Relaxed structures: P-3m1 Co2AlSi2(0001) on P63/mmc InGaO3(0001)

3 cells of Co2AlSi2(0001) on 4 of InGaO3(0001), with [01-10] along [11-20]; the film is strained by −1.2% and −1.2% in the plane and +0.9% along its normal. The learned potential PET-MAD placed the film on the substrate, for up to three pairs of terminations. DFT then relaxed up to 6 Å on each side of the interface, with the rest of the substrate held and the rest of the film rigid, and the same atoms of each slab alone.

The interface (9 Al, 18 Co, 12 Ga, 12 In, 36 O and 18 Si atoms), relaxed in r2SCAN+rVV10:
105
Lattice="-6.643 0 0 3.3215 -5.753 0 0 0 46.08" pbc="T T F"
O -2.057 -3.109 6.752
O -3.718 -0.233 6.752
Ga -1.288 -4.582 7.452
Ga -2.949 -1.706 7.452
O -1.617 -4.769 9.234
O -3.278 -1.892 9.234
O 1.619 -4.818 9.316
O -0.042 -1.941 9.316
In 1.618 -2.9 10.272
In -0.043 -0.024 10.272
In 0.03 -5.734 10.428
In -1.631 -2.858 10.428
O -3.312 -3.828 11.359
O -0.011 -3.84 11.435
O -4.972 -0.952 11.359
O -1.672 -0.963 11.435
Ga -3.322 -3.835 13.353
Ga 0 -3.835 13.353
O -1.661 -2.877 13.353
O 1.661 -2.877 13.353
Ga -4.982 -0.959 13.353
Ga -1.661 -0.959 13.353
O -3.322 0 13.353
O 0 0 13.353
O -3.322 -3.835 15.308
O 0 -3.835 15.308
O -4.982 -0.959 15.308
O -1.661 -0.959 15.308
In -1.661 -2.877 16.36
In 1.661 -2.877 16.36
In -3.322 0 16.36
In 0 0 16.36
O -1.661 -4.794 17.411
O 1.661 -4.794 17.411
O -3.322 -1.918 17.411
O 0 -1.918 17.411
Ga -1.661 -4.794 19.366
Ga 1.661 -4.794 19.366
O -1.661 -2.877 19.366
O 1.661 -2.877 19.366
Ga -3.322 -1.918 19.366
Ga 0 -1.918 19.366
O -3.322 0 19.366
O 0 0 19.366
O 1.645 -4.787 21.271
O -0.007 -1.979 21.345
O -3.367 -1.925 21.312
O -1.63 -4.742 21.386
In 1.659 -2.872 22.297
In -0.061 -0.038 22.346
In 0.035 -5.749 22.387
In -1.745 -2.889 22.472
O -1.701 -1.022 23.324
O -3.446 -3.939 23.452
O -5.004 -0.796 23.477
O 0.418 -3.993 23.716
Ga 1.865 -4.239 24.979
Ga -5.12 -0.619 25.325
O -4.277 -2.41 25.404
O -0.397 -0.128 25.375
Si -0.61 -4.256 26.966
Si -3.837 -2.424 27.006
Si -0.741 -0.515 26.967
Co 1.564 -4.322 27.74
Co -5.014 -0.445 27.723
Co -1.72 -2.399 27.819
Al -2.845 -4.32 28.476
Al 0.502 -2.373 28.457
Al -2.841 -0.471 28.512
Co -0.625 -4.311 29.307
Co -3.961 -2.391 29.301
Co -0.606 -0.463 29.291
Si 1.584 -4.305 30.124
Si -1.724 -2.396 30.135
Si -5.054 -0.47 30.127
Si -0.626 -4.315 31.543
Si -3.951 -2.395 31.541
Si -0.625 -0.474 31.537
Co 1.588 -4.312 32.396
Co -1.734 -2.394 32.396
Co -5.055 -0.477 32.396
Al -2.841 -4.312 33.149
Al 0.481 -2.395 33.149
Al -2.841 -0.477 33.149
Co -0.627 -4.312 33.905
Co -3.948 -2.395 33.905
Co -0.627 -0.477 33.905
Si 1.587 -4.31 34.743
Si -1.735 -2.393 34.743
Si -5.056 -0.475 34.743
Si -0.628 -4.306 36.176
Si -3.95 -2.389 36.176
Si -0.628 -0.471 36.176
Co 1.587 -4.306 36.976
Co -1.734 -2.388 36.976
Co -5.056 -0.47 36.976
Al -2.842 -4.306 37.846
Al 0.48 -2.388 37.846
Al -2.841 -0.47 37.846
Co -0.625 -4.306 38.539
Co -3.947 -2.388 38.539
Co -0.625 -0.471 38.539
Si 1.587 -4.307 39.285
Si -1.735 -2.389 39.285
Si -5.057 -0.471 39.285

The strained slab of P-3m1 Co2AlSi2(0001) alone (9 Al, 18 Co and 18 Si atoms), relaxed in r2SCAN+rVV10:
45
Lattice="-6.643 0 0 3.3215 -5.753 0 0 0 25.6" pbc="T T F"
Si -0.661 -4.328 6.639
Si -3.983 -2.41 6.639
Si -0.661 -0.492 6.639
Co 1.554 -4.326 7.392
Co -1.768 -2.408 7.392
Co -5.089 -0.49 7.392
Al -2.874 -4.325 8.108
Al 0.447 -2.407 8.108
Al -2.874 -0.49 8.108
Co -0.66 -4.324 8.953
Co -3.981 -2.407 8.953
Co -0.66 -0.489 8.953
Si 1.554 -4.326 9.772
Si -1.768 -2.408 9.772
Si -5.089 -0.491 9.772
Si -0.662 -4.329 11.191
Si -3.984 -2.411 11.191
Si -0.662 -0.494 11.191
Co 1.552 -4.328 12.046
Co -1.769 -2.41 12.046
Co -5.09 -0.492 12.046
Al -2.876 -4.328 12.799
Al 0.446 -2.41 12.799
Al -2.876 -0.492 12.799
Co -0.662 -4.328 13.555
Co -3.983 -2.41 13.555
Co -0.662 -0.492 13.555
Si 1.552 -4.326 14.393
Si -1.77 -2.408 14.393
Si -5.091 -0.49 14.393
Si -0.663 -4.322 15.826
Si -3.985 -2.404 15.826
Si -0.663 -0.486 15.826
Co 1.552 -4.321 16.626
Co -1.769 -2.403 16.626
Co -5.091 -0.486 16.626
Al -2.877 -4.321 17.496
Al 0.445 -2.404 17.496
Al -2.877 -0.486 17.496
Co -0.661 -4.322 18.189
Co -3.982 -2.404 18.189
Co -0.661 -0.486 18.189
Si 1.551 -4.322 18.935
Si -1.77 -2.404 18.935
Si -5.092 -0.487 18.935
